Relaxed structures from a DFT study of interstitial Al in Al3Ti (I4/mmm)

They can include metastable forms and reference structures, such as a clean host or a free molecule. Learned potentials proposed many of the starting structures, and made any amorphous part.

A periodic cell (81 Al and 27 Ti atoms), relaxed in r2SCAN:
108
Lattice="-11.474 0 0 0 11.474 0 5.737 -5.737 -12.8422" pbc="T T T"
Al -5.737 -3.825 -10.702
Al -1.912 -3.825 -10.702
Al 1.912 -3.825 -10.702
Al -3.825 -1.912 -10.702
Al 0 -1.912 -10.702
Al 3.825 -1.912 -10.702
Al -5.737 0 -10.702
Al -1.912 0 -10.702
Al 1.912 0 -10.702
Al -3.825 1.912 -10.702
Al 0 1.912 -10.702
Al 3.825 1.912 -10.702
Al -5.737 3.825 -10.702
Al -1.912 3.825 -10.702
Al 1.912 3.825 -10.702
Al -3.825 5.737 -10.702
Al 0 5.737 -10.702
Al 3.825 5.737 -10.702
Ti -3.825 -3.825 -8.561
Ti 0 -3.825 -8.561
Ti 3.825 -3.825 -8.561
Al -5.737 -1.912 -8.561
Al -1.912 -1.912 -8.561
Al 1.912 -1.912 -8.561
Ti -3.825 0 -8.561
Ti 0 0 -8.561
Ti 3.825 0 -8.561
Al -5.737 1.912 -8.561
Al -1.912 1.912 -8.561
Al 1.912 1.912 -8.561
Ti -3.825 3.825 -8.561
Ti 0 3.825 -8.561
Ti 3.825 3.825 -8.561
Al -5.737 5.737 -8.561
Al -1.912 5.737 -8.561
Al 1.912 5.737 -8.561
Al -7.649 -1.912 -6.421
Al -3.825 -1.912 -6.421
Al 0 -1.912 -6.421
Al -5.737 0 -6.421
Al -1.912 0 -6.421
Al 1.912 0 -6.421
Al -7.649 1.912 -6.421
Al -3.825 1.912 -6.421
Al 0 1.912 -6.421
Al -5.737 3.825 -6.421
Al -1.912 3.825 -6.421
Al 1.912 3.825 -6.421
Al -7.649 5.737 -6.421
Al -3.825 5.737 -6.421
Al 0 5.737 -6.421
Al -5.737 7.649 -6.421
Al -1.912 7.649 -6.421
Al 1.912 7.649 -6.421
Ti -5.737 -1.912 -4.281
Ti -1.912 -1.912 -4.281
Ti 1.912 -1.912 -4.281
Al -7.649 0 -4.281
Al -3.825 0 -4.281
Al 0 0 -4.281
Ti -5.737 1.912 -4.281
Ti -1.912 1.912 -4.281
Ti 1.912 1.912 -4.281
Al -7.649 3.825 -4.281
Al -3.825 3.825 -4.281
Al 0 3.825 -4.281
Ti -5.737 5.737 -4.281
Ti -1.912 5.737 -4.281
Ti 1.912 5.737 -4.281
Al -7.649 7.649 -4.281
Al -3.825 7.649 -4.281
Al 0 7.649 -4.281
Al -9.562 0 -2.14
Al -5.737 0 -2.14
Al -1.912 0 -2.14
Al -7.649 1.912 -2.14
Al -3.825 1.912 -2.14
Al 0 1.912 -2.14
Al -9.562 3.825 -2.14
Al -5.737 3.825 -2.14
Al -1.912 3.825 -2.14
Al -7.649 5.737 -2.14
Al -3.825 5.737 -2.14
Al 0 5.737 -2.14
Al -9.562 7.649 -2.14
Al -5.737 7.649 -2.14
Al -1.912 7.649 -2.14
Al -7.649 9.562 -2.14
Al -3.825 9.562 -2.14
Al 0 9.562 -2.14
Ti -7.649 0 0
Ti -3.825 0 0
Ti 0 0 0
Al -9.562 1.912 0
Al -5.737 1.912 0
Al -1.912 1.912 0
Ti -7.649 3.825 0
Ti -3.825 3.825 0
Ti 0 3.825 0
Al -9.562 5.737 0
Al -5.737 5.737 0
Al -1.912 5.737 0
Ti -7.649 7.649 0
Ti -3.825 7.649 0
Ti 0 7.649 0
Al -9.562 9.562 0
Al -5.737 9.562 0
Al -1.912 9.562 0

A periodic cell (82 Al and 27 Ti atoms), relaxed in r2SCAN:
109
Lattice="-11.474 0 0 0 11.474 0 5.737 -5.737 -12.8422" pbc="T T T"
Ti -1.913 -1.912 -12.792
Al -1.913 -4.055 -10.842
Al -4.055 -1.912 -10.842
Al 0.229 -1.912 -10.842
Al -1.913 0.23 -10.842
Al -5.772 -3.868 -10.709
Al 1.945 -3.868 -10.709
Al 3.824 -1.912 -10.705
Al -5.772 0.043 -10.709
Al 1.945 0.043 -10.709
Al -3.868 1.946 -10.709
Al 0.042 1.946 -10.709
Al 3.824 1.929 -10.697
Al -5.755 3.825 -10.697
Al -1.913 3.825 -10.705
Al 1.928 3.825 -10.697
Al -3.868 5.703 -10.709
Al 0.042 5.703 -10.709
Al 3.824 5.72 -10.697
Al -1.913 -1.912 -9.718
Ti -3.751 -3.75 -8.561
Ti -0.076 -3.75 -8.561
Al -5.751 -1.912 -8.561
Al 1.925 -1.912 -8.561
Ti -3.751 -0.075 -8.561
Ti -0.076 -0.075 -8.561
Ti 3.824 0.005 -8.561
Al -5.723 1.897 -8.561
Al -1.913 1.926 -8.561
Al 1.897 1.897 -8.561
Ti -3.831 3.824 -8.561
Ti 0.004 3.825 -8.561
Ti 3.824 3.825 -8.561
Al -1.913 5.724 -8.561
Al -5.723 5.752 -8.561
Al 1.897 5.752 -8.561
Ti 3.824 7.644 -8.561
Al -1.913 -1.912 -7.405
Al -7.65 -1.912 -6.418
Al -5.772 0.043 -6.413
Al 1.945 0.043 -6.413
Al -7.65 1.929 -6.426
Al -3.868 1.946 -6.414
Al 0.042 1.946 -6.414
Al -5.755 3.825 -6.426
Al -1.913 3.825 -6.418
Al 1.928 3.825 -6.426
Al -7.65 5.72 -6.426
Al -3.868 5.703 -6.414
Al 0.042 5.703 -6.414
Al -5.772 7.607 -6.414
Al 1.945 7.606 -6.414
Al -4.055 -1.912 -6.281
Al 0.229 -1.912 -6.281
Al -1.913 0.23 -6.281
Al -1.913 7.42 -6.281
Ti -1.913 -1.912 -4.331
Al -7.65 0.013 -4.268
Ti -9.548 1.927 -4.273
Ti -5.752 1.927 -4.273
Ti -1.913 1.936 -4.258
Al -7.65 3.825 -4.265
Al -3.838 3.825 -4.268
Al 0.012 3.825 -4.268
Ti -9.548 5.723 -4.273
Ti -5.752 5.723 -4.273
Ti -1.913 5.713 -4.258
Al -7.65 7.636 -4.268
Ti -9.539 9.562 -4.258
Ti -5.762 9.562 -4.258
Al -3.847 0.021 -4.237
Al 0.02 0.021 -4.237
Al -3.847 7.628 -4.237
Al 0.02 7.628 -4.237
Al -9.562 0 -2.14
Al -5.738 0 -2.14
Al -1.913 -0.002 -2.146
Al -7.65 1.915 -2.134
Al -3.825 1.913 -2.14
Al -0.001 1.913 -2.14
Al -9.56 3.825 -2.134
Al -5.74 3.825 -2.134
Al -1.913 3.825 -2.14
Al -7.65 5.735 -2.134
Al -3.825 5.737 -2.14
Al -0.001 5.737 -2.14
Al -9.562 7.65 -2.14
Al -5.738 7.65 -2.14
Al -1.913 7.651 -2.146
Al -7.65 9.562 -2.14
Al -3.823 9.562 -2.147
Al -0.003 9.562 -2.146
Al -9.584 1.891 -0.044
Al -5.717 1.891 -0.044
Al -1.913 1.899 -0.013
Ti -3.802 3.825 -0.022
Ti -0.025 3.825 -0.022
Al -1.913 5.75 -0.013
Al -9.584 5.758 -0.044
Al -5.717 5.758 -0.044
Ti -7.65 7.673 -0.022
Ti -3.811 7.664 -0.008
Ti -0.015 7.664 -0.008
Al -9.575 9.562 -0.013
Al -5.725 9.562 -0.013
Al -1.913 9.562 -0.016
Ti -7.65 11.45 -0.022
Ti -3.811 11.46 -0.008
Ti -0.015 11.46 -0.008
